Relaxed crystal structures

Dy2Si2O7 (P-1), relaxed in r2SCAN:
{"group": "P-1", "cell": {"a": 6.6, "b": 6.625, "c": 12.008, "alpha": 94.33, "beta": 89.01, "gamma": 88.16}, "sites": [["Dy", "2i", 0.0504, 0.1735, 0.3847], ["Dy", "2i", 0.1167, 0.4098, 0.1415], ["Dy", "2i", 0.3251, 0.6731, 0.3908], ["Dy", "2i", 0.3706, 0.2808, 0.8672], ["Si", "2i", 0.1435, 0.8743, 0.1192], ["Si", "2i", 0.1557, 0.3505, 0.6157], ["Si", "2i", 0.3773, 0.7746, 0.9049], ["Si", "2i", 0.4885, 0.834, 0.6747], ["O", "2i", -0.0012, 0.8347, 0.4181], ["O", "2i", 0.0018, 0.5124, 0.6855], ["O", "2i", 0.0379, 0.2714, 0.9253], ["O", "2i", 0.0732, 0.0832, 0.1879], ["O", "2i", 0.227, 0.5951, 0.8763], ["O", "2i", 0.2303, 0.4152, 0.4954], ["O", "2i", 0.2868, 0.7189, 0.1869], ["O", "2i", 0.2873, 0.9259, 0.0105], ["O", "2i", 0.3006, 0.7922, 0.5936], ["O", "2i", 0.3501, 0.2895, 0.6858], ["O", "2i", 0.3548, 0.0115, 0.3744], ["O", "2i", 0.3799, 0.3615, 0.2883], ["O", "2i", 0.4012, 0.9314, 0.8049], ["O", "2i", 0.4148, 0.3285, 0.0536]]}

Ni10Si3O16 (R-3m), relaxed in r2SCAN:
{"group": "R-3m", "cell": {"a": 5.773, "c": 28.069}, "sites": [["Si", "3a", 0, 0, 0], ["Si", "6c", 0, 0, 0.1889], ["Ni", "9e", 0.5, 0, 0], ["Ni", "18h", 0.163, 0.837, 0.086], ["Ni", "3b", 0, 0, 0.5], ["O", "18h", 0.854, 0.146, 0.037], ["O", "6c", 0, 0, 0.3773], ["O", "18h", 0.5093, 0.4907, 0.1258], ["O", "6c", 0, 0, 0.13]]}

Li2Ni3SiO6 (C2/m), relaxed in r2SCAN:
{"group": "C2/m", "cell": {"a": 4.949, "b": 8.744, "c": 4.948, "beta": 108.71}, "sites": [["Si", "2a", 0, 0, 0], ["Ni", "4g", 0, 0.331, 0], ["Ni", "2d", 0, 0.5, 0.5], ["Li", "4h", 0, 0.1589, 0.5], ["O", "4i", 0.7665, 0, 0.221], ["O", "8j", 0.2202, 0.1455, 0.2247]]}

Ni3SiO5 (C2/m), relaxed in r2SCAN:
{"group": "C2/m", "cell": {"a": 5.086, "b": 13.964, "c": 5.019, "beta": 108.68}, "sites": [["Si", "4g", 0, 0.0994, 0], ["Ni", "2b", 0, 0.5, 0], ["Ni", "2c", 0, 0, 0.5], ["Ni", "4g", 0, 0.3033, 0], ["Ni", "4h", 0, 0.2037, 0.5], ["O", "4i", 0.2014, 0, 0.1997], ["O", "8j", 0.2125, 0.1008, 0.7812], ["O", "8j", 0.216, 0.1919, 0.2219]]}

Ni6SiO8 (Fm-3m), relaxed in r2SCAN:
{"group": "Fm-3m", "cell": {"a": 8.249}, "sites": [["Si", "4a", 0, 0, 0], ["Ni", "24d", 0, 0.25, 0.25], ["O", "8c", 0.25, 0.25, 0.25], ["O", "24e", 0.2179, 0, 0]]}

Li2Ni19Si6O32 (C2/m), relaxed in r2SCAN:
{"group": "C2/m", "cell": {"a": 9.976, "b": 5.765, "c": 19.02, "beta": 100.06}, "sites": [["Li", "2a", 0, 0, 0], ["Li", "2b", 0, 0.5, 0], ["Ni", "4e", 0.25, 0.25, 0], ["Ni", "4i", 0.8752, 0, 0.1292], ["Ni", "8j", 0.6261, 0.2469, 0.128], ["Ni", "4i", 0.2557, 0, 0.2561], ["Ni", "8j", 0.5001, 0.2445, 0.2564], ["Ni", "4i", 0.1256, 0, 0.3765], ["Ni", "2c", 0, 0, 0.5], ["Ni", "4f", 0.25, 0.25, 0.5], ["Si", "4i", 0.3771, 0, 0.1258], ["Si", "4i", 0.7816, 0, 0.3455], ["Si", "4i", 0.4699, 0, 0.4094], ["O", "4i", 0.2068, 0, 0.07], ["O", "8j", 0.4307, 0.2248, 0.071], ["O", "4i", 0.6905, 0, 0.0645], ["O", "4i", 0.54, 0, 0.1823], ["O", "8j", 0.3209, 0.2164, 0.1823], ["O", "4i", 0.0651, 0, 0.194], ["O", "4i", 0.9289, 0, 0.3163], ["O", "8j", 0.6935, 0.2352, 0.3165], ["O", "4i", 0.4407, 0, 0.3215], ["O", "4i", 0.8114, 0, 0.4343], ["O", "4i", 0.321, 0, 0.4374], ["O", "8j", 0.5582, 0.2372, 0.4374]]}

Li2Ni19Si6O32 (C2/m), relaxed in r2SCAN:
{"group": "C2/m", "cell": {"a": 9.979, "b": 5.767, "c": 18.794, "beta": 95.1}, "sites": [["Li", "4i", 0.7543, 0, -0.0018], ["Ni", "4g", 0, 0.2479, 0], ["Ni", "4i", 0.939, 0, 0.1288], ["Ni", "8j", 0.1878, 0.2475, 0.128], ["Ni", "4i", 0.6221, 0, 0.2561], ["Ni", "8j", 0.3779, 0.2445, 0.2563], ["Ni", "4i", 0.8126, 0, 0.3766], ["Ni", "2c", 0, 0, 0.5], ["Ni", "4f", 0.25, 0.25, 0.5], ["Si", "4i", 0.4359, 0, 0.1257], ["Si", "4i", 0.141, 0, 0.3455], ["Si", "4i", 0.4848, 0, 0.4094], ["O", "4i", 0.5772, 0, 0.0706], ["O", "8j", 0.3545, 0.2236, 0.0707], ["O", "4i", 0.0926, 0, 0.0637], ["O", "4i", 0.301, 0, 0.1822], ["O", "8j", 0.5199, 0.2171, 0.1823], ["O", "4i", 0.7819, 0, 0.1938], ["O", "4i", 0.9791, 0, 0.3164], ["O", "8j", 0.2145, 0.2353, 0.3164], ["O", "4i", 0.47, 0, 0.3215], ["O", "4i", 0.1557, 0, 0.4343], ["O", "4i", 0.6476, 0, 0.4374], ["O", "8j", 0.4105, 0.2371, 0.4374]]}

Li2Ni19Si6O32 (R3m), relaxed in r2SCAN:
{"group": "R3m", "cell": {"a": 5.785, "c": 56.153}, "sites": [["Li", "3a", 0, 0, 0.3663], ["Li", "3a", 0, 0, 0.7516], ["Ni", "3a", 0, 0, 0.2496], ["Ni", "9b", 0.5037, 0.4963, -0.0009], ["Ni", "9b", 0.4999, 0.5001, 0.4999], ["Ni", "9b", 0.8364, 0.1636, 0.0447], ["Ni", "9b", 0.837, 0.163, 0.5427], ["Ni", "9b", 0.4986, 0.5014, 0.1235], ["Ni", "9b", 0.4962, 0.5038, 0.6232], ["Si", "3a", 0, 0, 0.0001], ["Si", "3a", 0, 0, 0.4998], ["Si", "3a", 0, 0, 0.4072], ["Si", "3a", 0, 0, 0.9053], ["Si", "3a", 0, 0, 0.0958], ["Si", "3a", 0, 0, 0.5942], ["O", "9b", 0.1482, 0.8518, 0.0185], ["O", "9b", 0.1458, 0.8542, 0.5186], ["O", "3a", 0, 0, 0.6886], ["O", "3a", 0, 0, 0.1888], ["O", "9b", 0.484, 0.516, 0.0618], ["O", "9b", 0.4906, 0.5094, 0.563], ["O", "3a", 0, 0, 0.0655], ["O", "3a", 0, 0, 0.565], ["O", "3a", 0, 0, 0.4359], ["O", "3a", 0, 0, 0.935], ["O", "9b", 0.843, 0.157, 0.1041], ["O", "9b", 0.8429, 0.1571, 0.6038], ["O", "3a", 0, 0, 0.8117], ["O", "3a", 0, 0, 0.3113], ["O", "9b", 0.1873, 0.8127, 0.1484], ["O", "9b", 0.1883, 0.8117, 0.6481]]}

Li2Ni9Si3O16 (Cm), relaxed in r2SCAN:
{"group": "Cm", "cell": {"a": 9.955, "b": 5.762, "c": 10.022, "beta": 109.45}, "sites": [["Li", "2a", 0.7333, 0, 0.2], ["Li", "2a", 0.2577, 0, 0.2711], ["Ni", "2a", 0.4996, 0, 0.9992], ["Ni", "4b", 0.2564, 0.2425, 1.003], ["Ni", "4b", 0.0124, 0.2443, 0.2658], ["Ni", "2a", 0.5005, 0, 0.501], ["Ni", "2a", 0.7549, 0, 0.7479], ["Ni", "4b", 1.0015, 0.2466, 0.7483], ["Si", "2a", 0.0073, 0, 0.0067], ["Si", "2a", 0.8242, 0, 0.45], ["Si", "2a", 0.1916, 0, 0.5683], ["O", "2a", 0.8935, 0, 0.1169], ["O", "4b", 0.1149, 0.2241, 0.1138], ["O", "2a", 0.3873, 0, 0.1356], ["O", "2a", 0.6462, 0, 0.382], ["O", "4b", 0.8759, 0.2299, 0.3823], ["O", "2a", 0.1349, 0, 0.3953], ["O", "2a", 0.8779, 0, 0.6222], ["O", "2a", 0.3695, 0, 0.6268], ["O", "4b", 0.1324, 0.2374, 0.626], ["O", "2a", 0.6284, 0, 0.8732], ["O", "2a", 0.1145, 0, 0.8943], ["O", "4b", 0.8945, 0.2166, 0.8938]]}

Li2Ni9Si3O16 (Cm), relaxed in r2SCAN:
{"group": "Cm", "cell": {"a": 9.957, "b": 5.761, "c": 18.882, "beta": 95.09}, "sites": [["Li", "2a", 0.7543, 0, 0.9982], ["Li", "2a", 0.2464, 0, 0.0041], ["Li", "2a", 0.117, 0, 0.2283], ["Li", "2a", 0.6241, 0, 0.2617], ["Ni", "4b", 0.0003, 0.2483, 0.0016], ["Ni", "2a", 0.9346, 0, 0.1277], ["Ni", "2a", 0.0613, 0, 0.8732], ["Ni", "4b", 0.1897, 0.2547, 0.1285], ["Ni", "4b", 0.8124, 0.2477, 0.874], ["Ni", "2a", 0.3781, 0, 0.7463], ["Ni", "4b", 0.3801, 0.2442, 0.2598], ["Ni", "4b", 0.6223, 0.2444, 0.7461], ["Ni", "2a", 0.8093, 0, 0.3771], ["Ni", "2a", 0.1874, 0, 0.6258], ["Ni", "2a", -0.0012, 0, 0.5031], ["Ni", "4b", 0.2509, 0.2521, 0.5034], ["Si", "2a", 0.4379, 0, 0.1284], ["Si", "2a", 0.5643, 0, 0.8762], ["Si", "2a", 0.1461, 0, 0.3537], ["Si", "2a", 0.8593, 0, 0.6574], ["Si", "2a", 0.4839, 0, 0.4105], ["Si", "2a", 0.5154, 0, 0.5933], ["O", "2a", 0.5775, 0, 0.0723], ["O", "2a", 0.423, 0, 0.9311], ["O", "4b", 0.3545, 0.2206, 0.0719], ["O", "4b", 0.6458, 0.2235, 0.931], ["O", "2a", 0.0932, 0, 0.0651], ["O", "2a", 0.9078, 0, 0.9382], ["O", "2a", 0.2983, 0, 0.1845], ["O", "2a", 0.6994, 0, 0.82], ["O", "4b", 0.5202, 0.222, 0.1834], ["O", "4b", 0.4803, 0.2172, 0.8198], ["O", "2a", 0.7867, 0, 0.1953], ["O", "2a", 0.2183, 0, 0.8084], ["O", "2a", 0.9856, 0, 0.3184], ["O", "2a", 0.0215, 0, 0.6863], ["O", "4b", 0.2144, 0.2288, 0.3187], ["O", "4b", 0.7856, 0.2356, 0.6862], ["O", "2a", 0.4704, 0, 0.3238], ["O", "2a", 0.5302, 0, 0.681], ["O", "2a", 0.1568, 0, 0.4407], ["O", "2a", 0.8445, 0, 0.569], ["O", "2a", 0.6476, 0, 0.4397], ["O", "2a", 0.3525, 0, 0.5654], ["O", "4b", 0.41, 0.2385, 0.4393], ["O", "4b", 0.5896, 0.2371, 0.5655]]}
